Relaxed structures: I4/mmm Cs2HgO2(001) on Fm-3m BaS(100)

1 cell of Cs2HgO2(001) on 1 of BaS(100), with [100] along [011]; the film is strained by +3.7% and +3.7% in the plane and −2.0% along its normal. The learned potential PET-MAD placed the film on the substrate, for up to three pairs of terminations. DFT then relaxed up to 6 Å on each side of the interface, with the rest of the substrate held and the rest of the film rigid, and the same atoms of each slab alone.

The interface (6 Ba, 6 Cs, 3 Hg, 6 O and 6 S atoms), relaxed in r2SCAN+rVV10:
27
Lattice="4.517 0 0 0 4.517 0 0 0 51.2" pbc="T T F"
S 0.002 0.002 6.865
Ba 2.262 2.259 6.859
Ba 0.004 0.004 9.999
S 2.26 2.264 9.991
S 0 0 13.207
Ba 2.259 2.259 13.207
Ba 0 0 16.401
S 2.259 2.259 16.401
S 0 0.001 19.637
Ba 2.259 2.26 19.58
S 2.259 2.261 22.7
Ba 0 0.002 22.863
O 0.001 0.004 25.679
Cs 2.257 2.262 25.84
Hg 4.515 0.003 27.648
O 4.512 0.003 29.616
Cs 2.256 2.261 29.958
Cs 4.513 0.003 32.457
O 2.254 2.261 32.796
Hg 2.255 2.261 34.778
O 2.255 2.261 36.76
Cs 4.514 0.003 37.1
Cs 2.255 2.261 39.599
O 4.513 0.002 39.938
Hg 4.516 0.008 41.903
O 0.002 0.014 43.867
Cs 2.257 2.268 44.308

The strained slab of I4/mmm Cs2HgO2(001) alone (6 Cs, 3 Hg and 6 O atoms), relaxed in r2SCAN+rVV10:
15
Lattice="4.517 0 0 0 4.517 0 0 0 33.6" pbc="T T F"
Cs 2.258 2.278 7.344
O 0.006 0.039 7.721
Hg 4.516 0.016 9.685
O 4.51 4.513 11.65
Cs 2.257 2.258 11.989
Cs 4.515 0 14.488
O 2.256 2.258 14.827
Hg 2.256 2.258 16.809
O 2.256 2.258 18.791
Cs 4.515 0 19.131
Cs 2.256 2.259 21.629
O 4.514 4.516 21.968
Hg 0 0.005 23.934
O 0.004 0.011 25.897
Cs 2.258 2.265 26.338
